Relaxed structures from a DFT study of CH3CH2CH3 adsorbed on Al-terminated Al3Ti(110)

They can include metastable forms and reference structures, such as a clean host or a free molecule. Learned potentials proposed many of the starting structures, and made any amorphous part.

A slab (Al66C3H8Ti18), relaxed in rev-vdW-DF2 with the first 48 atoms held:
95
Lattice="10.842 0 0 -2.7105 12.9145 0 0 0 25" pbc="T T F"
Al 1.355 2.152 6
Al 4.066 2.152 6
Al 6.776 2.152 6
Al 9.487 2.152 6
Al -1.355 6.457 6
Al 1.355 6.457 6
Al 4.066 6.457 6
Al 6.776 6.457 6
Al -1.355 10.762 6
Al 1.355 10.762 6
Al 4.066 10.762 6
Al 6.776 10.762 6
Al 0 0 7.355
Ti 2.711 0 7.355
Al 5.421 0 7.355
Ti 8.132 0 7.355
Ti 0 4.305 7.355
Al 2.71 4.305 7.355
Ti 5.421 4.305 7.355
Al 8.132 4.305 7.355
Al 0 8.61 7.355
Ti 2.711 8.61 7.355
Al 5.421 8.61 7.355
Ti 8.131 8.61 7.355
Al 1.355 2.152 8.71
Al 4.066 2.152 8.71
Al 6.776 2.152 8.71
Al 9.487 2.152 8.71
Al -1.355 6.457 8.71
Al 1.355 6.457 8.71
Al 4.066 6.457 8.71
Al 6.776 6.457 8.71
Al -1.355 10.762 8.71
Al 1.355 10.762 8.71
Al 4.066 10.762 8.71
Al 6.776 10.762 8.71
Ti 0 0 10.066
Al 2.711 0 10.066
Ti 5.421 0 10.066
Al 8.132 0 10.066
Al 0 4.305 10.066
Ti 2.71 4.305 10.066
Al 5.421 4.305 10.066
Ti 8.132 4.305 10.066
Ti 0 8.61 10.066
Al 2.711 8.61 10.066
Ti 5.421 8.61 10.066
Al 8.131 8.61 10.066
Al 1.355 2.152 11.408
Al 4.066 2.152 11.409
Al 6.776 2.152 11.408
Al 9.487 2.152 11.409
Al -1.356 6.457 11.409
Al 1.355 6.457 11.409
Al 4.065 6.457 11.405
Al 6.776 6.457 11.405
Al -1.355 10.762 11.408
Al 1.355 10.762 11.408
Al 4.066 10.763 11.409
Al 6.776 10.763 11.405
Ti 2.71 0 12.783
Ti 8.131 0 12.783
Ti -0.001 4.305 12.783
Ti 5.421 4.305 12.781
Ti 2.71 8.609 12.781
Ti 8.131 8.61 12.782
Al 0 0.001 12.964
Al 5.421 0 12.963
Al 2.71 4.304 12.962
Al 8.131 4.304 12.963
Al 0 8.609 12.962
Al 5.42 8.61 12.963
Al 1.355 2.153 14.062
Al 4.066 2.153 14.062
Al 6.776 2.153 14.062
Al 9.486 2.153 14.063
Al -1.356 6.458 14.063
Al 1.355 6.458 14.064
Al 4.065 6.456 14.055
Al 6.776 6.457 14.056
Al -1.356 10.761 14.062
Al 1.355 10.761 14.062
Al 4.066 10.762 14.062
Al 6.776 10.762 14.055
H 5.223 8.566 16.286
H 7.559 9.001 17.126
H 6.51 6.612 17.259
C 5.45 8.514 17.367
H 6.519 10.423 17.377
H 4.761 6.44 17.534
C 6.675 9.373 17.67
C 5.642 7.055 17.776
H 4.565 8.929 17.88
H 6.914 9.359 18.745
H 5.827 6.968 18.858

A slab (Al66C3H8Ti18), relaxed in rev-vdW-DF2 with the first 48 atoms held:
95
Lattice="10.842 0 0 -2.7105 12.9145 0 0 0 25" pbc="T T F"
Al 1.355 2.152 6
Al 4.066 2.152 6
Al 6.776 2.152 6
Al 9.487 2.152 6
Al -1.355 6.457 6
Al 1.355 6.457 6
Al 4.066 6.457 6
Al 6.776 6.457 6
Al -1.355 10.762 6
Al 1.355 10.762 6
Al 4.066 10.762 6
Al 6.776 10.762 6
Al 0 0 7.355
Ti 2.711 0 7.355
Al 5.421 0 7.355
Ti 8.132 0 7.355
Ti 0 4.305 7.355
Al 2.71 4.305 7.355
Ti 5.421 4.305 7.355
Al 8.132 4.305 7.355
Al 0 8.61 7.355
Ti 2.711 8.61 7.355
Al 5.421 8.61 7.355
Ti 8.131 8.61 7.355
Al 1.355 2.152 8.71
Al 4.066 2.152 8.71
Al 6.776 2.152 8.71
Al 9.487 2.152 8.71
Al -1.355 6.457 8.71
Al 1.355 6.457 8.71
Al 4.066 6.457 8.71
Al 6.776 6.457 8.71
Al -1.355 10.762 8.71
Al 1.355 10.762 8.71
Al 4.066 10.762 8.71
Al 6.776 10.762 8.71
Ti 0 0 10.066
Al 2.711 0 10.066
Ti 5.421 0 10.066
Al 8.132 0 10.066
Al 0 4.305 10.066
Ti 2.71 4.305 10.066
Al 5.421 4.305 10.066
Ti 8.132 4.305 10.066
Ti 0 8.61 10.066
Al 2.711 8.61 10.066
Ti 5.421 8.61 10.066
Al 8.131 8.61 10.066
Al 1.356 2.152 11.408
Al 4.066 2.153 11.409
Al 6.776 2.153 11.404
Al 9.487 2.153 11.408
Al -1.355 6.457 11.408
Al 1.355 6.457 11.409
Al 4.066 6.457 11.408
Al 6.776 6.457 11.409
Al -1.355 10.762 11.409
Al 1.355 10.762 11.405
Al 4.066 10.762 11.405
Al 6.776 10.762 11.409
Ti 2.711 0 12.782
Ti 8.131 0 12.781
Ti 0 4.305 12.783
Ti 5.421 4.305 12.783
Ti 2.711 8.61 12.781
Ti 8.132 8.61 12.783
Al 0 -0.001 12.963
Al 5.421 0 12.963
Al 2.711 4.304 12.963
Al 8.132 4.306 12.963
Al 0 8.609 12.962
Al 5.421 8.609 12.963
Al 1.356 2.151 14.062
Al 4.066 2.152 14.063
Al 6.777 2.153 14.054
Al 9.487 2.152 14.061
Al -1.355 6.458 14.062
Al 1.356 6.458 14.062
Al 4.066 6.457 14.061
Al 6.776 6.457 14.063
Al -1.355 10.763 14.064
Al 1.355 10.761 14.056
Al 4.066 10.761 14.055
Al 6.776 10.763 14.063
H 5.407 0.009 16.284
H 7.784 0.178 17.101
H 3.748 10.839 17.262
H 6.92 1.712 17.352
C 2.923 12.855 17.364
H 1.995 10.881 17.558
C 6.954 0.652 17.651
C 2.945 11.387 17.785
H 4.808 0.461 17.879
H 7.199 0.616 18.724
H 3.13 11.287 18.866

A slab (Al66C3H8Ti18), relaxed in rev-vdW-DF2 with the first 48 atoms held:
95
Lattice="10.842 0 0 -2.7105 12.9145 0 0 0 25" pbc="T T F"
Al 1.355 2.152 6
Al 4.066 2.152 6
Al 6.776 2.152 6
Al 9.487 2.152 6
Al -1.355 6.457 6
Al 1.355 6.457 6
Al 4.066 6.457 6
Al 6.776 6.457 6
Al -1.355 10.762 6
Al 1.355 10.762 6
Al 4.066 10.762 6
Al 6.776 10.762 6
Al 0 0 7.355
Ti 2.711 0 7.355
Al 5.421 0 7.355
Ti 8.132 0 7.355
Ti 0 4.305 7.355
Al 2.71 4.305 7.355
Ti 5.421 4.305 7.355
Al 8.132 4.305 7.355
Al 0 8.61 7.355
Ti 2.711 8.61 7.355
Al 5.421 8.61 7.355
Ti 8.131 8.61 7.355
Al 1.355 2.152 8.71
Al 4.066 2.152 8.71
Al 6.776 2.152 8.71
Al 9.487 2.152 8.71
Al -1.355 6.457 8.71
Al 1.355 6.457 8.71
Al 4.066 6.457 8.71
Al 6.776 6.457 8.71
Al -1.355 10.762 8.71
Al 1.355 10.762 8.71
Al 4.066 10.762 8.71
Al 6.776 10.762 8.71
Ti 0 0 10.066
Al 2.711 0 10.066
Ti 5.421 0 10.066
Al 8.132 0 10.066
Al 0 4.305 10.066
Ti 2.71 4.305 10.066
Al 5.421 4.305 10.066
Ti 8.132 4.305 10.066
Ti 0 8.61 10.066
Al 2.711 8.61 10.066
Ti 5.421 8.61 10.066
Al 8.131 8.61 10.066
Al 1.355 2.152 11.403
Al 4.066 2.152 11.408
Al 6.776 2.152 11.408
Al 9.487 2.152 11.409
Al -1.355 6.457 11.407
Al 1.355 6.458 11.404
Al 4.066 6.458 11.409
Al 6.776 6.457 11.409
Al -1.356 10.762 11.409
Al 1.355 10.762 11.408
Al 4.066 10.762 11.408
Al 6.776 10.762 11.408
Ti 2.71 0.001 12.782
Ti 8.131 0 12.783
Ti 0 4.305 12.78
Ti 5.42 4.305 12.783
Ti 2.71 8.61 12.783
Ti 8.131 8.61 12.783
Al -0.001 -0.001 12.963
Al 5.421 0 12.962
Al 2.71 4.305 12.963
Al 8.131 4.305 12.962
Al -0.001 8.611 12.964
Al 5.42 8.609 12.963
Al 1.355 2.151 14.052
Al 4.065 2.152 14.06
Al 6.776 2.153 14.062
Al 9.487 2.154 14.062
Al -1.356 6.456 14.059
Al 1.355 6.458 14.054
Al 4.065 6.456 14.063
Al 6.775 6.457 14.063
Al -1.356 10.763 14.063
Al 1.355 10.763 14.062
Al 4.065 10.762 14.062
Al 6.776 10.762 14.061
H 2.534 4.228 16.307
H 0.326 5.12 17.147
H 0.847 2.57 17.199
C 2.284 4.197 17.384
H 1.638 6.289 17.427
H 2.512 2.021 17.508
C 1.776 2.803 17.748
C 1.264 5.289 17.7
H 3.228 4.4 17.918
H 1.547 2.732 18.823
H 1.02 5.306 18.773

A slab (Al66C3H8Ti18), relaxed in rev-vdW-DF2 with the first 48 atoms held:
95
Lattice="10.842 0 0 -2.7105 12.9145 0 0 0 25" pbc="T T F"
Al 1.355 2.152 6
Al 4.066 2.152 6
Al 6.776 2.152 6
Al 9.487 2.152 6
Al -1.355 6.457 6
Al 1.355 6.457 6
Al 4.066 6.457 6
Al 6.776 6.457 6
Al -1.355 10.762 6
Al 1.355 10.762 6
Al 4.066 10.762 6
Al 6.776 10.762 6
Al 0 0 7.355
Ti 2.711 0 7.355
Al 5.421 0 7.355
Ti 8.132 0 7.355
Ti 0 4.305 7.355
Al 2.71 4.305 7.355
Ti 5.421 4.305 7.355
Al 8.132 4.305 7.355
Al 0 8.61 7.355
Ti 2.711 8.61 7.355
Al 5.421 8.61 7.355
Ti 8.131 8.61 7.355
Al 1.355 2.152 8.71
Al 4.066 2.152 8.71
Al 6.776 2.152 8.71
Al 9.487 2.152 8.71
Al -1.355 6.457 8.71
Al 1.355 6.457 8.71
Al 4.066 6.457 8.71
Al 6.776 6.457 8.71
Al -1.355 10.762 8.71
Al 1.355 10.762 8.71
Al 4.066 10.762 8.71
Al 6.776 10.762 8.71
Ti 0 0 10.066
Al 2.711 0 10.066
Ti 5.421 0 10.066
Al 8.132 0 10.066
Al 0 4.305 10.066
Ti 2.71 4.305 10.066
Al 5.421 4.305 10.066
Ti 8.132 4.305 10.066
Ti 0 8.61 10.066
Al 2.711 8.61 10.066
Ti 5.421 8.61 10.066
Al 8.131 8.61 10.066
Al 1.355 2.153 11.403
Al 4.066 2.153 11.408
Al 6.776 2.153 11.408
Al 9.487 2.153 11.408
Al -1.355 6.457 11.408
Al 1.355 6.457 11.409
Al 4.066 6.457 11.408
Al 6.776 6.457 11.408
Al -1.355 10.762 11.405
Al 1.355 10.762 11.409
Al 4.066 10.762 11.409
Al 6.776 10.762 11.406
Ti 2.71 0.001 12.781
Ti 8.132 0 12.782
Ti 0 4.305 12.782
Ti 5.421 4.305 12.783
Ti 2.71 8.61 12.783
Ti 8.132 8.61 12.782
Al 0 0 12.963
Al 5.421 0 12.962
Al 2.711 4.307 12.963
Al 8.132 4.305 12.963
Al 0 8.61 12.964
Al 5.421 8.61 12.962
Al 1.356 2.154 14.052
Al 4.066 2.152 14.061
Al 6.777 2.152 14.062
Al 9.487 2.153 14.062
Al -1.355 6.458 14.062
Al 1.355 6.458 14.063
Al 4.066 6.458 14.062
Al 6.777 6.458 14.062
Al -1.355 10.762 14.057
Al 1.354 10.764 14.063
Al 4.066 10.763 14.064
Al 6.776 10.762 14.058
H 0.005 0.102 16.275
H 2.314 0.633 17.144
H -1.353 11.12 17.258
C 0.222 0.064 17.359
H 1.215 2.015 17.367
H 7.748 10.881 17.532
C 1.408 0.974 17.672
C -2.239 11.53 17.773
H 10.158 0.444 17.861
H 1.631 0.978 18.75
H -2.052 11.453 18.856

A slab (Al66C3H8Ti18), relaxed in rev-vdW-DF2 with the first 48 atoms held:
95
Lattice="10.842 0 0 -2.7105 12.9145 0 0 0 25" pbc="T T F"
Al 1.355 2.152 6
Al 4.066 2.152 6
Al 6.776 2.152 6
Al 9.487 2.152 6
Al -1.355 6.457 6
Al 1.355 6.457 6
Al 4.066 6.457 6
Al 6.776 6.457 6
Al -1.355 10.762 6
Al 1.355 10.762 6
Al 4.066 10.762 6
Al 6.776 10.762 6
Al 0 0 7.355
Ti 2.711 0 7.355
Al 5.421 0 7.355
Ti 8.132 0 7.355
Ti 0 4.305 7.355
Al 2.71 4.305 7.355
Ti 5.421 4.305 7.355
Al 8.132 4.305 7.355
Al 0 8.61 7.355
Ti 2.711 8.61 7.355
Al 5.421 8.61 7.355
Ti 8.131 8.61 7.355
Al 1.355 2.152 8.71
Al 4.066 2.152 8.71
Al 6.776 2.152 8.71
Al 9.487 2.152 8.71
Al -1.355 6.457 8.71
Al 1.355 6.457 8.71
Al 4.066 6.457 8.71
Al 6.776 6.457 8.71
Al -1.355 10.762 8.71
Al 1.355 10.762 8.71
Al 4.066 10.762 8.71
Al 6.776 10.762 8.71
Ti 0 0 10.066
Al 2.711 0 10.066
Ti 5.421 0 10.066
Al 8.132 0 10.066
Al 0 4.305 10.066
Ti 2.71 4.305 10.066
Al 5.421 4.305 10.066
Ti 8.132 4.305 10.066
Ti 0 8.61 10.066
Al 2.711 8.61 10.066
Ti 5.421 8.61 10.066
Al 8.131 8.61 10.066
Al 1.355 2.153 11.408
Al 4.066 2.153 11.409
Al 6.776 2.153 11.403
Al 9.487 2.153 11.408
Al -1.355 6.457 11.408
Al 1.355 6.457 11.408
Al 4.066 6.457 11.408
Al 6.777 6.457 11.409
Al -1.355 10.762 11.409
Al 1.355 10.762 11.407
Al 4.066 10.762 11.404
Al 6.776 10.762 11.409
Ti 2.711 0 12.782
Ti 8.131 0.001 12.781
Ti 0 4.305 12.783
Ti 5.421 4.305 12.782
Ti 2.711 8.61 12.782
Ti 8.132 8.61 12.783
Al 0 0 12.962
Al 5.421 0 12.963
Al 2.711 4.305 12.963
Al 8.132 4.306 12.964
Al 0 8.61 12.962
Al 5.421 8.61 12.964
Al 1.356 2.152 14.062
Al 4.066 2.152 14.062
Al 6.777 2.153 14.053
Al 9.487 2.152 14.061
Al -1.355 6.458 14.061
Al 1.356 6.458 14.062
Al 4.066 6.457 14.062
Al 6.776 6.458 14.063
Al -1.355 10.763 14.064
Al 1.355 10.762 14.059
Al 4.066 10.762 14.055
Al 6.776 10.764 14.062
H 5.458 0.018 16.302
H 7.665 0.894 17.162
H 4.404 11.261 17.223
H 6.36 2.077 17.422
C 2.984 12.907 17.382
H 2.729 10.735 17.517
C 6.721 1.076 17.703
C 3.472 11.51 17.76
H 4.746 0.209 17.903
H 6.955 1.095 18.779
H 3.688 11.443 18.838
